Relaxed crystal structures

Sr3Sc4O9 (R3), relaxed in r2SCAN0:
{"group": "R3", "cell": {"a": 5.646, "c": 23.522}, "sites": [["Sr", "3a", 0, 0, 0], ["Sr", "3a", 0, 0, 0.1689], ["Sr", "3a", 0, 0, 0.577], ["Sc", "3a", 0, 0, 0.3032], ["Sc", "3a", 0, 0, 0.4276], ["Sc", "3a", 0, 0, 0.7419], ["Sc", "3a", 0, 0, 0.8671], ["O", "9b", 0.0134, 0.5736, 0.0297], ["O", "9b", 0.1074, 0.3349, 0.9183], ["O", "9b", 0.117, 0.7749, 0.4763]]}

Sr4CaO5 (I4/m), relaxed in r2SCAN:
{"group": "I4/m", "cell": {"a": 8.044, "c": 5.101}, "sites": [["Sr", "8h", 0.2021, 0.3995, 0], ["Ca", "2a", 0, 0, 0], ["O", "2b", 0, 0, 0.5], ["O", "8h", 0.0952, 0.7102, 0]]}

Sr3Al2O6 (R-3m), relaxed in r2SCAN:
{"group": "R-3m", "cell": {"a": 11.234, "c": 13.912}, "sites": [["Sr", "3a", 0, 0, 0], ["Sr", "6c", 0, 0, 0.2453], ["Sr", "9e", 0.5, 0, 0], ["Sr", "9d", 0.5, 0, 0.5], ["Al", "18h", 0.1535, 0.8465, 0.562], ["O", "18g", 0.2584, 0, 0.5], ["O", "18h", 0.2418, 0.7582, 0.5418], ["O", "18h", 0.1137, 0.8863, 0.6748]]}

Sr3Al2O6 (R3), relaxed in r2SCAN:
{"group": "R3", "cell": {"a": 11.267, "c": 13.873}, "sites": [["Sr", "3a", 0, 0, 0], ["Sr", "3a", 0, 0, 0.2405], ["Sr", "3a", 0, 0, 0.4918], ["Sr", "9b", 0.1494, 0.3415, 0.568], ["Sr", "9b", 0.1593, 0.814, 0.0691], ["Al", "9b", 0.0264, 0.5185, 0.4676], ["Al", "9b", 0.1703, 0.3605, 0.3443], ["O", "9b", 0.0113, 0.28, 0.737], ["O", "9b", 0.0885, 0.9043, 0.3665], ["O", "9b", 0.1003, 0.6782, 0.4104], ["O", "9b", 0.1007, 0.2276, 0.9141], ["O", "9b", 0.1851, 0.1263, 0.1185], ["O", "9b", 0.1969, 0.4365, 0.2307]]}
